Relaxed surfaces of LaSn3 (Pm-3m)

Miller indices refer to the conventional cell with roughly a = 4.8 Å. A slab's termination, or an adsorbate's site, needn't be the most stable one. Unless it was free, the lattice is the bulk crystal's, which may come from another functional.

A (111) slab (6 La and 18 Sn atoms), relaxed in r2SCAN:
24
Lattice="6.7891 0 0 3.3946 5.8796 0 0 0 29.4983" pbc="T T F"
Sn 3.395 0.175 7.812
Sn 1.848 2.853 7.812
Sn 4.941 2.853 7.812
La 0 0 7.979
Sn 1.796 1.037 10.498
Sn 4.993 1.037 10.498
Sn 3.395 3.805 10.498
La 6.789 3.92 10.607
La 3.395 1.96 13.305
Sn 6.789 2.029 13.424
Sn 5.152 4.865 13.424
Sn 8.426 4.865 13.424
Sn 5.152 2.975 16.074
Sn 8.426 2.975 16.074
Sn 6.789 5.81 16.074
La 0 0 16.193
La 6.789 3.92 18.891
Sn 1.598 0.923 19
Sn 5.191 0.923 19
Sn 3.395 4.034 19
La 3.395 1.96 21.519
Sn 6.789 1.785 21.686
Sn 4.941 4.987 21.686
Sn 8.638 4.987 21.686

A (110) slab (10 La and 30 Sn atoms), relaxed in r2SCAN:
40
Lattice="6.7891 0 0 0 9.6013 0 0 0 32.6129" pbc="T T F"
Sn 1.927 7.201 8.037
Sn 4.862 7.201 8.037
Sn 3.395 4.833 9.419
Sn 3.395 9.569 9.419
La 0 4.879 9.693
La 0 9.523 9.693
Sn 1.744 2.4 11.114
Sn 5.046 2.4 11.114
Sn 1.747 7.201 11.233
Sn 5.042 7.201 11.233
Sn 0 0.073 12.928
Sn 0 4.728 12.928
La 3.395 4.804 12.955
La 3.395 9.598 12.955
Sn 1.664 2.4 14.572
Sn 5.126 2.4 14.572
Sn 1.688 7.201 14.633
Sn 5.101 7.201 14.633
La 0 0 16.306
Sn 3.395 0 16.306
La 0 4.801 16.306
Sn 3.395 4.801 16.306
Sn 1.688 2.4 17.98
Sn 5.101 2.4 17.98
Sn 1.664 7.201 18.041
Sn 5.126 7.201 18.041
La 3.395 0.003 19.657
La 3.395 4.798 19.657
Sn 0 4.874 19.685
Sn 0 9.528 19.685
Sn 1.747 2.4 21.38
Sn 5.042 2.4 21.38
Sn 1.744 7.201 21.499
Sn 5.046 7.201 21.499
La 0 0.079 22.92
La 0 4.722 22.92
Sn 3.395 0.032 23.194
Sn 3.395 4.768 23.194
Sn 1.927 2.4 24.576
Sn 4.862 2.4 24.576

A (221) slab (14 La and 42 Sn atoms), relaxed in r2SCAN:
56
Lattice="6.7891 0 0 0 20.3674 0 0 0 26.8415" pbc="T T F"
Sn 1.459 1.546 8.045
Sn 5.33 1.546 8.045
Sn 0 19.267 8.576
Sn 3.395 9.033 8.687
La 0 8.95 8.828
La 3.395 19.171 8.766
Sn 1.788 6.279 9.413
Sn 5.001 6.279 9.413
Sn 1.789 16.324 9.464
Sn 5 16.324 9.464
Sn 0 3.484 10.091
Sn 3.395 13.619 10.126
La 3.395 3.423 10.263
La 0 13.572 10.36
Sn 1.831 10.788 10.828
Sn 4.958 10.788 10.828
Sn 1.711 0.547 11.027
Sn 5.078 0.547 11.027
Sn 0 7.86 11.786
Sn 3.395 18.045 11.763
La 0 18.11 11.923
La 3.395 7.972 12.009
Sn 1.675 5.105 12.542
Sn 5.114 5.105 12.542
Sn 1.733 15.24 12.54
Sn 5.056 15.24 12.54
La 0 2.263 13.421
Sn 3.395 2.263 13.421
Sn 0 12.447 13.421
La 3.395 12.447 13.421
Sn 1.733 9.654 14.302
Sn 5.056 9.654 14.302
Sn 1.675 19.788 14.3
Sn 5.114 19.788 14.3
La 3.395 16.921 14.832
La 0 6.784 14.919
Sn 3.395 6.848 15.078
Sn 0 17.034 15.056
Sn 1.711 3.979 15.815
Sn 5.078 3.979 15.815
Sn 1.831 14.105 16.013
Sn 4.958 14.105 16.013
La 0 11.321 16.481
La 3.395 1.103 16.579
Sn 3.395 11.275 16.715
Sn 0 1.042 16.751
Sn 1.789 8.569 17.377
Sn 5 8.569 17.377
Sn 1.788 18.614 17.429
Sn 5.001 18.614 17.429
La 0 15.944 18.013
La 3.395 5.722 18.075
Sn 3.395 15.861 18.155
Sn 0 5.627 18.266
Sn 1.459 2.98 18.797
Sn 5.33 2.98 18.797

A (211) slab (14 La and 42 Sn atoms), relaxed in r2SCAN:
56
Lattice="6.7891 0 0 0 16.6299 0 0 0 29.359" pbc="T T F"
Sn 3.395 0.121 8.071
La 0 16.503 8.179
Sn 1.824 10.91 8.743
Sn 4.965 10.91 8.743
Sn 1.834 2.607 8.818
Sn 4.955 2.607 8.818
Sn 0 13.344 9.382
Sn 0 5.782 9.819
La 3.395 5.448 9.893
La 3.395 13.846 9.951
Sn 1.612 8.406 10.48
Sn 5.177 8.406 10.48
Sn 1.729 16.602 10.847
Sn 5.061 16.602 10.847
Sn 3.395 11.003 11.602
Sn 3.395 2.738 11.723
La 0 2.703 11.814
La 0 11.131 11.872
Sn 1.608 5.578 12.63
Sn 5.181 5.578 12.63
Sn 1.71 13.846 12.799
Sn 5.079 13.846 12.799
Sn 0 8.331 13.646
La 3.395 8.305 13.621
La 3.395 0.01 13.757
Sn 0 16.622 13.804
Sn 1.697 2.772 14.68
Sn 5.092 2.772 14.68
Sn 1.697 11.087 14.68
Sn 5.092 11.087 14.68
La 0 5.534 15.602
Sn 3.395 5.552 15.555
Sn 3.395 13.843 15.713
La 0 13.868 15.738
Sn 1.684 8.327 16.56
Sn 5.105 8.327 16.56
Sn 1.786 16.595 16.729
Sn 5.003 16.595 16.729
La 3.395 2.84 17.545
La 3.395 11.042 17.487
Sn 0 2.805 17.636
Sn 0 11.17 17.757
Sn 1.666 5.571 18.512
Sn 5.123 5.571 18.512
Sn 1.783 13.767 18.879
Sn 5.007 13.767 18.879
La 0 8.327 19.408
La 0 0.096 19.466
Sn 3.395 16.391 19.54
Sn 3.395 8.83 19.977
Sn 1.561 2.936 20.541
Sn 5.228 2.936 20.541
Sn 1.571 11.263 20.616
Sn 5.218 11.263 20.616
La 3.395 5.67 21.18
Sn 0 5.423 21.288
